Relaxed structures: Fd-3m LaRu2(100) on I4/mmm BaO2(001)

1 cell of LaRu2(100) on 2 of BaO2(001), with [01-1] along [110]; the film is strained by −1.0% and −1.0% in the plane and +2.5% along its normal. The learned potential PET-MAD placed the film on the substrate, for up to three pairs of terminations. DFT then relaxed up to 6 Å on each side of the interface, with the rest of the substrate held and the rest of the film rigid, and the same atoms of each slab alone.

The interface (12 Ba, 7 La, 24 O and 14 Ru atoms), relaxed in r2SCAN+rVV10:
57
Lattice="3.7904 3.7904 0 -3.7904 3.7904 0 0 0 48" pbc="T T F"
O -0.004 3.781 7.122
O -0.004 7.572 7.122
Ba -1.901 5.672 7.881
Ba 1.89 5.672 7.881
O -0.006 3.783 8.616
O -0.006 7.573 8.616
O 1.892 1.897 10.519
O 1.892 5.687 10.519
Ba -0.003 3.784 11.261
Ba -0.003 7.574 11.261
O -1.895 1.895 11.998
O 1.895 1.895 11.998
O 0 0 13.914
O 0 3.79 13.914
Ba -1.895 1.895 14.659
Ba 1.895 1.895 14.659
O 0 0 15.404
O 0 3.79 15.404
O -1.895 1.895 17.321
O 1.895 1.895 17.321
Ba 0 0 18.066
Ba 0 3.79 18.066
O -1.895 1.895 18.81
O 1.895 1.895 18.81
O 0 0 20.727
O 0 3.79 20.727
Ba -1.884 5.687 21.32
Ba 1.885 5.694 21.642
O 0.003 0.024 22.212
O 0.012 3.778 22.201
O 1.844 5.699 24.206
Ba 0.077 3.751 24.763
Ba 0.049 0.074 24.911
O -1.552 5.653 25.495
O -0.237 2.06 26.778
La -1.914 5.662 27.701
O -3.348 3.375 27.758
Ru -1.769 2.273 27.879
Ru 1.233 4.582 29.499
Ru -0.533 3.032 29.753
La 0.105 7.374 30.205
Ru 1.118 2.53 31.503
Ru -0.931 4.653 31.491
La 2.011 5.463 32.501
Ru -2.66 4.546 33.462
Ru -0.799 6.486 33.505
La 0.138 3.582 34.489
Ru 2.953 4.53 35.504
Ru 1.064 6.488 35.452
La -1.775 5.485 36.447
Ru 1.204 4.694 37.405
Ru -0.833 2.681 37.483
La 0.111 7.402 38.498
Ru 1.014 2.822 39.335
Ru -0.695 4.52 39.348
La -1.743 1.761 40.625
Ru -2.47 4.831 40.869

The strained slab of Fd-3m LaRu2(100) alone (7 La and 14 Ru atoms), relaxed in r2SCAN+rVV10:
21
Lattice="3.7904 3.7904 0 -3.7904 3.7904 0 0 0 25.92" pbc="T T F"
Ru -1.057 1.271 6.485
La -1.635 5.602 6.818
Ru 1.05 4.612 8.039
Ru -0.601 2.915 8.082
La -3.558 3.705 8.969
Ru 1.193 2.729 9.959
Ru -0.844 4.775 9.997
La -1.697 1.811 11.019
Ru -2.613 4.662 11.947
Ru -0.751 6.603 11.991
La 0.185 3.698 12.974
Ru -2.679 2.814 13.938
Ru -0.791 0.856 13.99
La -1.728 5.601 14.932
Ru 1.251 4.81 15.891
Ru -0.786 2.797 15.969
La -3.633 3.728 16.983
Ru 1.062 2.938 17.82
Ru -0.648 4.637 17.834
La -1.695 1.877 19.11
Ru -2.422 4.948 19.354

The interface (12 Ba, 7 La, 24 O and 14 Ru atoms), relaxed in r2SCAN+rVV10:
57
Lattice="3.7904 3.7904 0 -3.7904 3.7904 0 0 0 48" pbc="T T F"
O -0.004 3.781 7.085
O -0.004 7.572 7.085
Ba -1.901 5.672 7.844
Ba 1.89 5.672 7.844
O -0.006 3.783 8.579
O -0.006 7.573 8.579
O 1.892 1.897 10.482
O 1.892 5.687 10.482
Ba -0.003 3.784 11.224
Ba -0.003 7.574 11.224
O -1.895 1.895 11.961
O 1.895 1.895 11.961
O 0 0 13.877
O 0 3.79 13.877
Ba -1.895 1.895 14.622
Ba 1.895 1.895 14.622
O 0 0 15.367
O 0 3.79 15.367
O -1.895 1.895 17.284
O 1.895 1.895 17.284
Ba 0 0 18.029
Ba 0 3.79 18.029
O -1.895 1.895 18.774
O 1.895 1.895 18.774
O 0 0 20.69
O 0 3.79 20.69
Ba -1.899 1.9 21.513
Ba -1.879 5.692 21.51
O 0.008 0.018 22.157
O 0.007 3.781 22.15
O -1.842 5.712 24.213
O 1.871 5.705 24.251
Ba 0.031 0.056 24.712
Ba 0.021 3.765 24.674
O 0.141 1.853 26.885
O -0.759 4.316 27.299
Ru -1.284 2.461 28.005
Ru 0.736 4.902 28.364
La 1.539 1.743 28.585
Ru 2.641 4.509 30.044
Ru 0.457 6.619 30.095
La -0.318 3.55 31.009
Ru 0.778 0.82 32.046
Ru 2.482 2.568 32.032
La 1.61 5.45 33.006
Ru -1.245 4.559 34.04
Ru 0.644 2.602 34.092
La 3.516 3.538 35.043
Ru -1.209 2.632 35.949
Ru 0.679 4.559 35.969
La 1.594 1.69 36.949
Ru 2.557 4.536 37.94
Ru 0.752 6.335 38.086
La -0.305 3.615 38.951
Ru 0.758 0.758 39.782
Ru -1.22 6.336 39.774
La 2.232 4.874 40.946

The strained slab of Fd-3m LaRu2(100) alone (7 La and 14 Ru atoms), relaxed in r2SCAN+rVV10:
21
Lattice="3.7904 3.7904 0 -3.7904 3.7904 0 0 0 25.6" pbc="T T F"
La 1.559 1.723 6.473
Ru -1.184 2.779 6.636
Ru 0.611 4.57 6.653
Ru 2.65 4.469 8.067
Ru 0.51 6.613 8.077
La -0.304 3.635 9.194
Ru 0.732 0.874 10.043
Ru 2.461 2.615 10.034
La 1.587 5.515 11.072
Ru 0.604 2.649 12.135
Ru -1.285 4.607 12.083
La 3.476 3.586 13.086
Ru -1.249 2.679 13.992
Ru 0.64 4.607 14.013
La 1.554 1.737 14.992
Ru 2.518 4.584 15.983
Ru 0.712 6.382 16.129
La -0.345 3.663 16.994
Ru 0.718 0.806 17.825
Ru 2.53 2.593 17.817
La 2.192 4.922 18.989
